Relaxed surfaces of LaSrNiO4 (I4mm)

Miller indices refer to the conventional cell with roughly a = 3.8 Å, c = 12.4 Å. A slab's termination, or an adsorbate's site, needn't be the most stable one. Unless it was free, the lattice is the bulk crystal's, which may come from another functional.

A (001) slab (8 La, 8 Ni, 32 O and 8 Sr atoms), relaxed in r2SCAN with the first 16 atoms held:
56
Lattice="3.8279 0 0 0 15.3416 0 0 0 25.8693" pbc="T T F"
Sr 0 0.002 11.524
Sr 0 3.843 11.53
Sr 0 7.673 11.524
Sr 0 11.514 11.53
O 1.914 1.929 11.818
O 1.914 9.6 11.818
O 1.914 5.747 11.899
O 1.914 13.418 11.899
O 0 0.029 13.97
O 0 3.824 14.011
O 0 7.7 13.97
O 0 11.495 14.011
La 1.914 1.907 14.246
La 1.914 9.578 14.246
La 1.914 5.771 14.252
La 1.914 13.442 14.252
O 1.914 5.76 7.652
O 1.914 13.43 7.652
O 1.914 1.92 7.796
O 1.914 9.591 7.796
La 0 3.882 8.106
La 0 7.632 8.108
La 0 11.553 8.106
La 0 15.303 8.108
O 1.914 0.051 9.682
O 0 1.923 9.684
O 1.914 3.793 9.676
O 0 5.756 9.679
O 1.914 7.722 9.682
O 0 9.594 9.684
O 1.914 11.464 9.676
O 0 13.427 9.679
Ni 1.914 1.923 9.78
Ni 1.914 9.594 9.78
Ni 1.914 5.756 9.853
Ni 1.914 13.427 9.853
O 1.914 0.025 15.905
O 0 1.944 15.914
O 1.914 3.82 15.895
O 0 5.74 15.896
O 1.914 7.695 15.905
O 0 9.614 15.914
O 1.914 11.491 15.895
O 0 13.411 15.896
Ni 0 0.011 16.023
Ni 0 3.838 16.009
Ni 0 7.682 16.023
Ni 0 11.509 16.009
Sr 1.914 1.923 17.723
Sr 1.914 5.763 17.712
Sr 1.914 9.594 17.723
Sr 1.914 13.434 17.712
O 0 0.008 17.919
O 0 3.842 17.896
O 0 7.679 17.919
O 0 11.513 17.896

A (101) slab (4 La, 4 Ni, 16 O and 4 Sr atoms, net moment 0.6 μB), relaxed in r2SCAN with the first 11 atoms held:
28
Lattice="3.8279 0 0 -1.9139 6.4426 0 0 0 29.69" pbc="T T F"
O 1.914 4.952 12.092
La 0 0.821 12.836
O 1.914 2.419 13.267
Sr 0 4.098 13.844
O 0 6.441 14.547
O 0 1.848 15.143
Ni 1.914 1.953 15.18
O 1.914 3.882 15.794
La 1.914 6.136 16.472
O 1.914 1.241 17.02
Sr 0 2.963 17.502
O 0 3.939 7.756
Ni 1.914 4.489 7.926
O 1.914 6.193 8.728
La 0 1.968 9.203
O 1.914 3.44 9.604
Sr 0 5.257 10.173
O 1.914 1.164 10.953
O 0 2.965 11.486
Ni 1.914 3.061 11.496
O 0 5.345 18.219
O 0 0.669 18.779
Ni 1.914 0.763 18.847
O 1.914 2.612 19.344
La 1.914 4.913 20.257
O 1.914 0.287 20.644
Sr 0 1.846 20.986
O 0 4.093 21.299
